Relaxed structures: Hf2ZnC

Films of Hf2ZnC with (001) faces were cut to different thicknesses. Each has the bulk's composition, and bare surfaces. Indices refer to the conventional cell of the ordered crystal (Cmcm). The in-plane lattice was held at the bulk's, and all atoms relaxed.

The (001) surface of Hf2ZnC (Cmcm), 4.5 Å film, relaxed in r2SCAN:
8
Lattice="3.2558 0 0 -1.6279 8.5451 0 0 0 15.236" pbc="T T F"
Zn 0 7.913 6.422
C 1.628 3.355 6.483
Hf 0 4.896 6.491
Hf 0 1.864 6.857
Hf 1.628 6.681 8.379
Hf 1.628 3.649 8.745
Zn 1.628 0.632 8.814
C 0 5.19 8.753

The (001) surface of Hf2ZnC (Cmcm), 4.5 Å film, relaxed in PBEsol:
8
Lattice="3.2338 0 0 -1.6168 8.4714 0 0 0 15.236" pbc="T T F"
Zn 0 7.84 6.383
C 1.617 3.308 6.51
Hf 0 4.844 6.488
Hf 0 1.826 6.898
Hf 1.617 6.645 8.338
Hf 1.617 3.628 8.748
C 0 5.163 8.726
Zn 1.617 0.631 8.853

The (001) surface of Hf2ZnC (Cmcm), 6.7 Å film, relaxed in r2SCAN:
12
Lattice="3.2558 0 0 -1.6279 8.5451 0 0 0 17.472" pbc="T T F"
C 1.628 3.378 6.411
Hf 0 4.928 6.517
Zn 0 7.885 6.499
Hf 0 1.858 6.72
Zn 1.628 0.653 8.736
Hf 1.628 3.585 8.736
C 0 5.152 8.736
Hf 1.628 6.68 8.736
Hf 0 1.858 10.752
Hf 0 4.928 10.955
Zn 0 7.885 10.973
C 1.628 3.378 11.061

The (001) surface of Hf2ZnC (Cmcm), 6.7 Å film, relaxed in PBEsol:
12
Lattice="3.2338 0 0 -1.6169 8.4715 0 0 0 17.472" pbc="T T F"
C 1.617 3.348 6.426
Hf 0 4.89 6.527
Zn 0 7.81 6.511
Hf 0 1.835 6.732
Zn 1.617 0.655 8.736
Hf 1.617 3.554 8.736
C 0 5.112 8.736
Hf 1.617 6.636 8.736
Hf 0 1.835 10.74
Hf 0 4.89 10.945
C 1.617 3.348 11.046
Zn 0 7.81 10.961

The (001) surface of Hf2ZnC (Cmcm), 8.9 Å film, relaxed in r2SCAN:
16
Lattice="3.2558 0 0 -1.6279 8.5451 0 0 0 19.7079" pbc="T T F"
C 1.628 3.398 6.408
Hf 0 4.918 6.497
Zn 0 7.917 6.506
Hf 0 1.853 6.742
Hf 1.628 3.575 8.743
C 0 5.18 8.687
Zn 1.628 0.675 8.784
Hf 1.628 6.706 8.754
Zn 0 7.87 10.924
Hf 0 1.839 10.954
C 1.628 3.365 11.021
Hf 0 4.97 10.965
Hf 1.628 6.692 12.966
Zn 1.628 0.628 13.202
Hf 1.628 3.628 13.211
C 0 5.147 13.3

The (001) surface of Hf2ZnC (Cmcm), 8.9 Å film, relaxed in PBEsol:
16
Lattice="3.2338 0 0 -1.6168 8.4714 0 0 0 19.7079" pbc="T T F"
C 1.617 3.361 6.429
Hf 0 4.88 6.51
Zn 0 7.836 6.53
Hf 0 1.827 6.759
Hf 1.617 3.544 8.748
C 0 5.132 8.693
Zn 1.617 0.68 8.795
Hf 1.617 6.656 8.755
Zn 0 7.791 10.913
Hf 0 1.816 10.953
C 1.617 3.339 11.014
Hf 0 4.928 10.96
Hf 1.617 6.644 12.949
Zn 1.617 0.636 13.178
Hf 1.617 3.592 13.198
C 0 5.11 13.279
